Relaxed structures: Fm-3m NaF(100) on P63mc Al4SiC4(10-10)

7 cells of NaF(100) on 1 of Al4SiC4(10-10), with [011] along [1-210]; the film is strained by +1.7% and −3.8% in the plane and +0.5% along its normal. The learned potential PET-MAD placed the film on the substrate, for up to three pairs of terminations. DFT then relaxed up to 6 Å on each side of the interface, with the rest of the substrate held and the rest of the film rigid, and the same atoms of each slab alone.

The interface (64 Al, 64 C, 56 F, 56 Na and 16 Si atoms), relaxed in r2SCAN+rVV10:
256
Lattice="3.2699 0 0 0 21.6436 0 0 0 53.76" pbc="T T F"
Al 3.267 9.301 6.84
C 3.266 11.26 6.819
Al 3.267 13.108 7.118
Al 3.265 4.296 7.265
C 3.268 6.148 7.318
C 1.633 8.721 7.655
Al 1.634 21.414 7.748
Al 1.631 11.005 7.81
C 1.635 19.44 7.77
Si 1.633 6.824 7.892
C 1.632 3.312 8
C 1.633 14.046 7.99
Si 1.633 17.735 8.199
C 3.269 0.304 8.552
Al 3.269 2.263 8.73
Al 3.268 15.06 8.8
Al 3.269 19.76 8.768
C 3.267 17.047 8.88
Al 1.634 9.031 9.639
C 1.633 11.206 9.738
Al 1.636 4.339 9.785
Al 1.636 13.099 9.817
C 1.635 6.318 9.859
Al 3.268 0.038 10.585
C 3.268 8.739 10.646
C 3.269 3.289 10.723
Si 3.269 6.875 10.723
Al 3.268 10.827 10.681
C 3.268 14.152 10.742
C 3.268 19.523 10.671
Si 3.268 17.68 10.797
C 1.633 0.391 11.554
Al 1.635 2.327 11.617
Al 1.633 19.899 11.632
Al 1.633 15.107 11.659
C 1.634 17.078 11.661
Al 0 4.308 12.575
C 0 6.264 12.575
Al 0 9.041 12.575
C 0 11.232 12.575
Al 0 13.139 12.575
Al 1.635 0.054 13.518
C 1.635 3.329 13.518
Si 1.635 6.856 13.518
C 1.635 8.715 13.518
Al 1.635 10.876 13.518
C 1.635 14.151 13.518
Si 1.635 17.678 13.518
C 1.635 19.537 13.518
C 0 0.411 14.463
Al 0 2.317 14.463
Al 0 15.13 14.463
C 0 17.085 14.463
Al 0 19.863 14.463
Al 1.635 4.308 15.406
C 1.635 6.264 15.406
Al 1.635 9.041 15.406
C 1.635 11.232 15.406
Al 1.635 13.139 15.406
Al 0 0.054 16.35
C 0 3.329 16.35
Si 0 6.856 16.35
C 0 8.715 16.35
Al 0 10.876 16.35
C 0 14.151 16.35
Si 0 17.678 16.35
C 0 19.537 16.35
C 1.635 0.411 17.294
Al 1.635 2.317 17.294
Al 1.635 15.13 17.294
C 1.635 17.085 17.294
Al 1.635 19.863 17.294
Al 0 4.308 18.238
C 0 6.264 18.238
Al 0 9.041 18.238
C 0 11.232 18.238
Al 0 13.139 18.238
Al 1.635 0.054 19.182
C 1.635 3.329 19.182
Si 1.635 6.856 19.182
C 1.635 8.715 19.182
Al 1.635 10.876 19.182
C 1.635 14.151 19.182
Si 1.635 17.678 19.182
C 1.635 19.537 19.182
C 0 0.411 20.126
Al 0 2.317 20.126
Al 0 15.13 20.126
C 0 17.085 20.126
Al 0 19.863 20.126
Al 1.635 4.308 21.07
C 1.635 6.264 21.07
Al 1.635 9.041 21.07
C 1.635 11.232 21.07
Al 1.635 13.139 21.07
Al 0 0.054 22.014
C 0 3.329 22.014
Si 0 6.856 22.014
C 0 8.715 22.014
Al 0 10.876 22.014
C 0 14.151 22.014
Si 0 17.678 22.014
C 0 19.537 22.014
C 1.635 0.411 22.958
Al 1.635 2.317 22.958
Al 1.635 15.13 22.958
C 1.635 17.085 22.958
Al 1.635 19.863 22.958
Al 3.269 4.275 23.896
C 0 6.253 23.867
Al 0.001 9.077 23.915
Al 0 13.145 23.898
C 0.002 11.209 23.96
Si 1.635 6.855 24.735
C 1.634 3.336 24.811
C 1.634 14.096 24.799
Si 1.634 17.692 24.811
Al 1.633 0.011 24.857
C 1.636 8.7 24.9
Al 1.637 10.863 24.932
C 1.633 19.557 24.892
C 3.269 17.125 25.673
C 3.268 0.392 25.798
Al 3.268 2.291 25.772
Al 3.268 15.153 25.754
Al 3.268 19.842 25.907
C 1.636 6.218 26.627
Al 1.634 13.08 26.723
Al 1.633 4.224 26.768
Al 1.637 9.018 26.828
C 1.64 11.115 26.916
Si 0.001 6.942 27.273
C 3.267 14.076 27.526
C 3.267 3.276 27.617
Si 3.267 17.621 27.617
Al 3.267 0.153 27.705
C 0.002 8.609 27.841
Al 0.005 10.733 27.858
C 3.266 19.53 27.887
Al 1.63 15.081 28.275
C 1.632 16.964 28.308
Al 1.629 2.326 28.574
C 1.632 0.438 28.715
Al 1.631 20.078 28.76
F 0.029 11.225 29.55
Na 3.256 13.195 30.212
F 1.623 14.576 30.182
Na 3.261 16.32 30.32
F 1.621 2.764 30.369
Na 3.266 0.446 30.607
Na 3.253 4.189 30.588
Na 3.246 7.042 30.558
F 1.626 20.039 30.674
F 1.615 5.591 30.841
Na 3.239 9.7 30.947
F 1.606 8.438 31.123
Na 3.26 18.66 31.09
F 1.625 17.221 31.431
F 3.249 13.014 32.529
Na 1.619 14.708 32.809
F 3.254 0.627 32.889
Na 1.617 2.256 32.979
F 3.251 3.775 33.028
Na 1.614 5.381 33.091
Na 1.62 20.666 33.123
F 3.246 10.075 33.17
Na 1.612 11.596 33.196
F 3.248 6.895 33.295
Na 1.612 8.38 33.286
F 3.255 19.166 33.303
F 3.254 15.98 33.432
Na 1.619 17.543 33.474
Na 3.251 0.666 35.425
F 1.616 2.193 35.367
Na 3.25 3.756 35.407
F 1.614 11.529 35.436
F 1.615 5.284 35.488
Na 3.249 6.827 35.522
F 1.614 8.43 35.539
Na 3.249 9.949 35.505
Na 3.25 13.069 35.542
F 1.615 14.506 35.523
Na 3.252 19.214 35.55
F 1.616 20.779 35.454
Na 3.251 16.065 35.582
F 1.616 17.657 35.632
F 3.25 0.658 37.809
Na 1.615 2.204 37.809
F 3.25 3.75 37.809
Na 1.615 5.296 37.809
F 3.25 6.842 37.809
Na 1.615 8.388 37.809
F 3.25 9.934 37.809
Na 1.615 11.48 37.809
F 3.25 13.026 37.809
Na 1.615 14.572 37.809
F 3.25 16.118 37.809
Na 1.615 17.663 37.809
F 3.25 19.209 37.809
Na 1.615 20.756 37.809
Na 3.25 0.658 40.094
F 1.615 2.204 40.094
Na 3.25 3.75 40.094
F 1.615 5.296 40.094
Na 3.25 6.842 40.094
F 1.615 8.388 40.094
Na 3.25 9.934 40.094
F 1.615 11.48 40.094
Na 3.25 13.026 40.094
F 1.615 14.572 40.094
Na 3.25 16.118 40.094
F 1.615 17.663 40.094
Na 3.25 19.209 40.094
F 1.615 20.756 40.094
F 3.25 0.658 42.38
Na 1.615 2.204 42.38
F 3.25 3.75 42.38
Na 1.615 5.296 42.38
F 3.25 6.842 42.38
Na 1.615 8.388 42.38
F 3.25 9.934 42.38
Na 1.615 11.48 42.38
F 3.25 13.026 42.38
Na 1.615 14.572 42.38
F 3.25 16.118 42.38
Na 1.615 17.663 42.38
F 3.25 19.209 42.38
Na 1.615 20.756 42.38
Na 3.255 0.661 44.681
F 1.622 2.208 44.674
Na 3.255 3.753 44.681
F 1.622 5.3 44.674
Na 3.255 6.845 44.681
F 1.622 8.392 44.674
Na 3.255 9.937 44.681
F 1.622 11.484 44.674
Na 3.255 13.029 44.681
F 1.622 14.576 44.674
Na 3.255 16.121 44.681
F 1.622 17.668 44.674
Na 3.255 19.213 44.681
F 1.622 20.76 44.674
F 3.252 0.656 46.999
Na 1.616 2.201 46.961
F 3.252 3.748 46.999
Na 1.616 5.293 46.961
F 3.252 6.84 46.999
Na 1.616 8.385 46.961
F 3.252 9.932 46.999
Na 1.616 11.477 46.961
F 3.252 13.024 46.999
Na 1.616 14.569 46.961
F 3.252 16.116 46.999
Na 1.616 17.661 46.961
F 3.252 19.208 46.999
Na 1.616 20.753 46.961

The strained slab of Fm-3m NaF(100) alone (56 F and 56 Na atoms), relaxed in r2SCAN+rVV10:
112
Lattice="3.2699 0 0 0 21.6436 0 0 0 30.24" pbc="T T F"
Na 3.243 0.609 7.099
F 1.608 2.155 7.084
Na 3.243 3.701 7.102
F 1.608 5.247 7.087
Na 3.243 6.793 7.104
F 1.609 8.337 7.085
Na 3.243 9.882 7.097
F 1.607 11.428 7.081
Na 3.243 12.974 7.1
F 1.608 14.521 7.085
Na 3.243 16.067 7.102
F 1.608 17.614 7.085
Na 3.243 19.16 7.097
F 1.608 20.706 7.082
F 3.242 0.609 9.391
Na 1.607 2.154 9.389
F 3.242 3.701 9.393
Na 1.607 5.246 9.39
F 3.243 6.793 9.394
Na 1.607 8.338 9.391
F 3.242 9.884 9.391
Na 1.606 11.429 9.385
F 3.242 12.976 9.391
Na 1.607 14.522 9.39
F 3.242 16.069 9.393
Na 1.607 17.614 9.39
F 3.242 19.161 9.392
Na 1.607 20.706 9.386
Na 3.242 0.609 11.689
F 1.607 2.156 11.689
Na 3.242 3.701 11.69
F 1.607 5.248 11.69
Na 3.242 6.793 11.691
F 1.607 8.34 11.69
Na 3.242 9.886 11.69
F 1.607 11.431 11.689
Na 3.242 12.976 11.689
F 1.607 14.522 11.689
Na 3.242 16.068 11.691
F 1.607 17.615 11.69
Na 3.242 19.161 11.689
F 1.607 20.707 11.689
F 3.242 0.61 13.986
Na 1.607 2.156 13.986
F 3.242 3.702 13.986
Na 1.607 5.248 13.986
F 3.242 6.794 13.986
Na 1.607 8.34 13.986
F 3.242 9.886 13.986
Na 1.607 11.432 13.986
F 3.242 12.978 13.986
Na 1.607 14.524 13.986
F 3.242 16.07 13.986
Na 1.607 17.616 13.986
F 3.242 19.162 13.986
Na 1.607 20.708 13.986
Na 3.242 0.61 16.272
F 1.607 2.156 16.272
Na 3.242 3.702 16.272
F 1.607 5.248 16.272
Na 3.242 6.794 16.272
F 1.607 8.34 16.272
Na 3.242 9.886 16.272
F 1.607 11.432 16.272
Na 3.242 12.978 16.272
F 1.607 14.524 16.272
Na 3.242 16.07 16.272
F 1.607 17.616 16.272
Na 3.242 19.162 16.272
F 1.607 20.708 16.272
F 3.242 0.61 18.557
Na 1.607 2.156 18.557
F 3.242 3.702 18.557
Na 1.607 5.248 18.557
F 3.242 6.794 18.557
Na 1.607 8.34 18.557
F 3.242 9.886 18.557
Na 1.607 11.432 18.557
F 3.242 12.978 18.557
Na 1.607 14.524 18.557
F 3.242 16.07 18.557
Na 1.607 17.616 18.557
F 3.242 19.162 18.557
Na 1.607 20.708 18.557
Na 3.248 0.614 20.858
F 1.614 2.16 20.852
Na 3.248 3.706 20.858
F 1.614 5.252 20.852
Na 3.248 6.798 20.858
F 1.614 8.344 20.852
Na 3.248 9.89 20.858
F 1.614 11.436 20.852
Na 3.248 12.982 20.858
F 1.614 14.528 20.852
Na 3.248 16.073 20.858
F 1.614 17.62 20.852
Na 3.248 19.165 20.858
F 1.614 20.712 20.852
Na 1.608 2.154 23.139
Na 1.608 5.246 23.139
Na 1.608 8.338 23.139
Na 1.608 11.43 23.139
Na 1.608 14.522 23.139
Na 1.608 17.613 23.139
Na 1.608 20.705 23.139
F 3.245 0.609 23.176
F 3.245 3.701 23.176
F 3.245 6.793 23.176
F 3.245 9.884 23.176
F 3.245 12.976 23.176
F 3.245 16.068 23.176
F 3.245 19.16 23.176
